Relaxed structures: P-6m2 MoP(10-10) on Pn-3m Ag2O(110)

6 cells of MoP(10-10) on 2 of Ag2O(110), with [1-210] along [1-10]; the film is strained by +3.5% and −0.9% in the plane and −0.4% along its normal. The learned potential PET-MAD placed the film on the substrate, for up to three pairs of terminations. DFT then relaxed up to 6 Å on each side of the interface, with the rest of the substrate held and the rest of the film rigid, and the same atoms of each slab alone.

The interface (56 Ag, 30 Mo, 28 O and 30 P atoms), relaxed in r2SCAN+rVV10:
144
Lattice="0 6.6872 0 -9.4571 0 0 0 0 48" pbc="T T F"
Ag -7.308 0.013 6.52
Ag -2.579 0.013 6.52
O -9.364 0.017 7.189
O -4.635 0.017 7.189
O -6.927 3.36 7.276
O -2.198 3.36 7.276
Ag -5.609 1.828 7.465
Ag -0.881 1.828 7.465
Ag -5.596 4.883 7.454
Ag -0.867 4.883 7.454
Ag -8.107 3.36 8.935
Ag -3.379 3.36 8.935
Ag -8.45 0.007 9.1
Ag -3.721 0.007 9.1
Ag -5.864 1.687 10.638
Ag -1.135 1.687 10.638
O -9.372 3.356 10.582
O -4.643 3.356 10.582
Ag -5.866 5.024 10.644
Ag -1.137 5.024 10.644
O -7.077 0.013 10.667
O -2.348 0.013 10.667
Ag -8.275 0 12.319
Ag -3.546 0 12.319
Ag -8.275 3.344 12.319
Ag -3.546 3.344 12.319
O -4.729 0 13.991
O 0 0 13.991
Ag -5.911 1.672 13.991
Ag -1.182 1.672 13.991
O -7.093 3.344 13.991
O -2.364 3.344 13.991
Ag -5.911 5.015 13.991
Ag -1.182 5.015 13.991
Ag -8.275 0 15.663
Ag -3.546 0 15.663
Ag -8.275 3.344 15.663
Ag -3.546 3.344 15.663
O -7.093 0 17.334
O -2.364 0 17.334
Ag -5.911 1.672 17.334
Ag -1.182 1.672 17.334
O -4.729 3.344 17.334
O 0 3.344 17.334
Ag -5.911 5.015 17.334
Ag -1.182 5.015 17.334
Ag -8.275 0 19.006
Ag -3.546 0 19.006
Ag -8.275 3.344 19.006
Ag -3.546 3.344 19.006
O -4.729 0 20.678
O 0 0 20.678
Ag -5.911 1.672 20.678
Ag -1.182 1.672 20.678
O -7.093 3.344 20.678
O -2.364 3.344 20.678
Ag -5.911 5.015 20.678
Ag -1.182 5.015 20.678
Ag -8.275 0 22.35
Ag -3.546 0 22.35
Ag -8.275 3.344 22.35
Ag -3.546 3.344 22.35
Ag -1.137 5.008 23.544
O -2.23 0.162 23.877
Ag -5.836 1.612 23.997
Ag -1.076 1.87 23.996
Ag -5.871 4.831 23.988
O -7.003 6.613 23.973
O -4.558 3.207 24.135
O -9.172 3.457 24.224
Ag -8.663 6.392 25.193
Ag -3.631 6.237 25.316
Ag -3.992 2.462 26.145
Ag -8.415 2.655 26.102
Ag -1.629 3.783 26.09
O -0.891 5.896 26.279
O -5.065 5.202 26.446
Ag -1.621 1.157 27.026
Ag -6.541 6.686 27.059
Ag -6.351 3.91 27.797
Ag -9.038 5.117 27.75
Ag -3.399 4.914 27.874
O -7.953 1.525 27.96
O -4.943 1.62 28.03
P -8.041 1.571 29.536
P -1.695 1.576 29.458
P -4.793 1.569 29.579
P -1.677 4.895 29.63
P -7.952 4.871 29.776
P -4.916 4.905 29.84
Mo -3.261 3.224 30.634
Mo -0.136 3.197 30.622
Mo -6.417 6.635 30.632
Mo -3.258 6.589 30.611
Mo -0.121 6.599 30.605
Mo -6.423 3.169 30.653
P -8.006 3.223 32.485
P -4.838 3.226 32.486
P -1.686 3.228 32.471
P -7.999 6.581 32.465
P -4.84 6.582 32.471
P -1.688 6.584 32.456
Mo -6.419 1.557 33.375
Mo -3.263 1.56 33.359
Mo -0.119 1.553 33.362
Mo -6.421 4.904 33.371
Mo -3.268 4.907 33.37
Mo -0.113 4.911 33.367
P -7.996 1.56 35.231
P -4.844 1.56 35.231
P -1.691 1.56 35.231
P -7.996 4.904 35.231
P -4.844 4.904 35.231
P -1.691 4.904 35.231
Mo -6.42 3.232 36.145
Mo -3.267 3.232 36.145
Mo -0.115 3.232 36.145
Mo -6.42 6.575 36.145
Mo -3.267 6.575 36.145
Mo -0.115 6.575 36.145
P -7.999 3.232 38.017
P -4.846 3.232 38.017
P -1.694 3.232 38.017
P -7.999 6.576 38.017
P -4.846 6.576 38.017
P -1.694 6.576 38.017
Mo -6.421 1.559 38.925
Mo -3.268 1.559 38.925
Mo -0.116 1.559 38.925
Mo -6.421 4.902 38.925
Mo -3.268 4.902 38.925
Mo -0.116 4.902 38.925
P -7.997 1.556 40.839
P -4.844 1.556 40.839
P -1.692 1.556 40.839
P -7.997 4.9 40.839
P -4.844 4.9 40.839
P -1.692 4.9 40.839
Mo -6.421 3.229 41.491
Mo -3.268 3.229 41.491
Mo -0.116 3.229 41.491
Mo -6.421 6.572 41.491
Mo -3.268 6.572 41.491
Mo -0.116 6.572 41.491

The strained slab of P-6m2 MoP(10-10) alone (30 Mo and 30 P atoms), relaxed in r2SCAN+rVV10:
60
Lattice="0 6.6872 0 -9.4571 0 0 0 0 25.6" pbc="T T F"
P -7.978 1.575 6.901
P -4.83 1.574 6.892
P -1.671 1.574 6.893
P -7.98 4.918 6.897
P -4.819 4.918 6.892
P -1.683 4.918 6.893
Mo -6.402 3.249 7.888
Mo -3.25 3.241 7.888
Mo -0.098 3.249 7.888
Mo -6.402 6.586 7.888
Mo -3.25 6.594 7.888
Mo -0.099 6.586 7.888
P -7.979 3.246 9.715
P -4.827 3.246 9.716
P -1.674 3.246 9.716
P -7.979 6.589 9.714
P -4.827 6.589 9.716
P -1.674 6.589 9.716
Mo -6.403 1.574 10.613
Mo -3.251 1.574 10.614
Mo -0.098 1.574 10.613
Mo -6.403 4.918 10.613
Mo -3.251 4.918 10.614
Mo -0.098 4.918 10.613
P -7.979 1.574 12.475
P -4.827 1.574 12.475
P -1.674 1.574 12.475
P -7.979 4.918 12.475
P -4.827 4.918 12.475
P -1.674 4.918 12.475
Mo -6.403 3.246 13.389
Mo -3.25 3.246 13.389
Mo -0.098 3.246 13.389
Mo -6.403 6.589 13.389
Mo -3.25 6.589 13.389
Mo -0.098 6.589 13.389
P -7.982 3.246 15.262
P -4.829 3.246 15.262
P -1.677 3.246 15.262
P -7.982 6.59 15.262
P -4.829 6.59 15.262
P -1.677 6.59 15.262
Mo -6.404 1.573 16.169
Mo -3.251 1.573 16.169
Mo -0.099 1.573 16.169
Mo -6.404 4.917 16.169
Mo -3.251 4.917 16.169
Mo -0.099 4.917 16.169
P -7.98 1.57 18.084
P -4.827 1.57 18.084
P -1.675 1.57 18.084
P -7.98 4.914 18.084
P -4.827 4.914 18.084
P -1.675 4.914 18.084
Mo -6.404 3.243 18.736
Mo -3.251 3.243 18.736
Mo -0.099 3.243 18.736
Mo -6.404 6.587 18.736
Mo -3.251 6.587 18.736
Mo -0.099 6.587 18.736
